Relaxed structures from a DFT study of Ru(EtCp)(dmpd) adsorbed on Ru(10-15) precovered with 11.8 H per nm²

They can include metastable forms and reference structures, such as a clean host or a free molecule. Learned potentials proposed many of the starting structures, and made any amorphous part.

A slab (C14H40Ru101), relaxed in rev-vdW-DF2 with the first 50 atoms held:
155
Lattice="14.2115 0 0 -6.4626 11.9131 0 0 0 30" pbc="T T F"
Ru 7.378 0.919 6
Ru 6.086 3.301 6
Ru 4.793 5.684 6
Ru 3.501 8.067 6
Ru 2.208 10.449 6
Ru 0.273 0.148 6.134
Ru -1.02 2.53 6.134
Ru -2.312 4.913 6.134
Ru -3.605 7.296 6.134
Ru -4.897 9.678 6.134
Ru 4.793 1.058 6.803
Ru 3.501 3.441 6.803
Ru 2.208 5.824 6.803
Ru 0.916 8.206 6.803
Ru -0.377 10.589 6.803
Ru 11.899 0.287 6.937
Ru 10.607 2.67 6.937
Ru 9.314 5.053 6.937
Ru 8.022 7.435 6.937
Ru 6.729 9.818 6.937
Ru 2.208 1.198 7.607
Ru 0.916 3.581 7.607
Ru -0.377 5.963 7.607
Ru -1.669 8.346 7.607
Ru -2.962 10.729 7.607
Ru 9.314 0.427 7.741
Ru 8.022 2.81 7.741
Ru 6.729 5.192 7.741
Ru 5.437 7.575 7.741
Ru 4.144 9.957 7.741
Ru -0.377 1.338 8.411
Ru -1.669 3.72 8.411
Ru -2.962 6.103 8.411
Ru -4.254 8.485 8.411
Ru -5.547 10.868 8.411
Ru 6.729 0.567 8.544
Ru 5.437 2.949 8.544
Ru 4.144 5.332 8.544
Ru 2.852 7.714 8.544
Ru 1.559 10.097 8.544
Ru 11.25 1.477 9.214
Ru 9.957 3.86 9.214
Ru 8.665 6.242 9.214
Ru 7.372 8.625 9.214
Ru 6.08 11.008 9.214
Ru 4.144 0.706 9.348
Ru 2.852 3.089 9.348
Ru 1.559 5.471 9.348
Ru 0.267 7.854 9.348
Ru -1.026 10.237 9.348
Ru 8.669 1.618 10.015
Ru 7.368 4.002 10.021
Ru 6.08 6.381 10.027
Ru 4.791 8.767 10.02
Ru 3.491 11.151 10.013
Ru 1.565 0.844 10.127
Ru 0.265 3.227 10.121
Ru -1.019 5.622 10.123
Ru -2.32 7.99 10.112
Ru -3.606 10.373 10.118
Ru 6.066 1.749 10.76
Ru 4.766 4.135 10.795
Ru 3.474 6.517 10.795
Ru 2.195 8.898 10.761
Ru 0.895 11.281 10.76
Ru 13.167 0.977 10.936
Ru 11.878 3.358 10.944
Ru 10.578 5.737 10.94
Ru 9.286 8.121 10.937
Ru 7.999 10.511 10.946
Ru 3.5 1.888 11.612
Ru 2.172 4.287 11.59
Ru 0.921 6.646 11.637
Ru -0.384 9.041 11.637
Ru -1.691 11.425 11.618
Ru 10.583 1.119 11.728
Ru 9.277 3.497 11.735
Ru 8.001 5.881 11.723
Ru 6.703 8.261 11.73
Ru 5.411 10.65 11.727
Ru 0.878 2.017 12.407
Ru -0.419 4.414 12.373
Ru -1.732 6.764 12.379
Ru -3.023 9.158 12.376
Ru -4.278 11.537 12.379
Ru 7.963 1.238 12.503
Ru 6.678 3.612 12.499
Ru 5.377 6.019 12.513
Ru 4.099 8.403 12.51
Ru 2.789 10.779 12.5
H 2.478 2.852 12.943
Ru 12.549 2.189 13.146
Ru 11.259 4.582 13.146
Ru 9.984 6.957 13.149
H -1.394 8.495 13.095
Ru 8.696 9.321 13.144
Ru 7.385 11.714 13.145
H 9.581 0.58 13.245
H 7.023 5.325 13.219
H 5.769 7.733 13.224
H 4.399 10.18 13.216
Ru 5.48 1.366 13.274
H 8.304 2.956 13.254
Ru 4.153 3.825 13.336
Ru 1.555 8.59 13.273
Ru 0.279 10.957 13.291
Ru 2.897 6.194 13.394
H 1.25 0.676 13.652
H -0.037 3.063 13.65
H -1.353 5.458 13.677
H -3.914 10.178 13.679
H 12.627 0.676 14.158
H 11.336 3.068 14.158
H 10.104 5.487 14.208
H 8.814 7.861 14.207
H 7.52 10.233 14.179
H 4.853 2.585 14.422
H 1.997 7.332 14.428
H 6.056 0.179 14.509
H 0.768 9.696 14.474
H 1.598 4.43 14.706
H 5.532 9.56 14.876
C 2.609 4.776 14.975
H 5.197 4.885 14.98
H 3.241 3.827 15.087
H 2.845 9.749 15.316
C 5.574 5.493 15.815
H 6.655 5.659 15.752
C 4.995 9.216 15.756
H 0.646 6.406 15.933
C 3.578 9.329 16.001
Ru 4.195 7.158 16.134
H 7.566 8.162 16.231
C 2.587 5.493 16.268
H 7.541 10.641 16.643
C 1.19 5.866 16.722
H 0.617 4.949 16.944
C 5.613 8.677 16.921
C 5.002 5.374 17.11
C 7.089 8.565 17.14
C 3.581 5.427 17.282
C 3.308 8.855 17.309
C 7.701 9.935 17.47
H 1.206 6.494 17.623
H 8.785 9.843 17.631
H 2.332 8.812 17.786
C 4.554 8.425 17.87
H 7.297 7.861 17.961
H 6.846 5.787 18.161
C 5.87 5.317 18.337
H 3.239 5.599 18.31
H 7.25 10.363 18.378
H 6.061 4.257 18.573
H 4.694 8.013 18.868
H 5.398 5.774 19.219
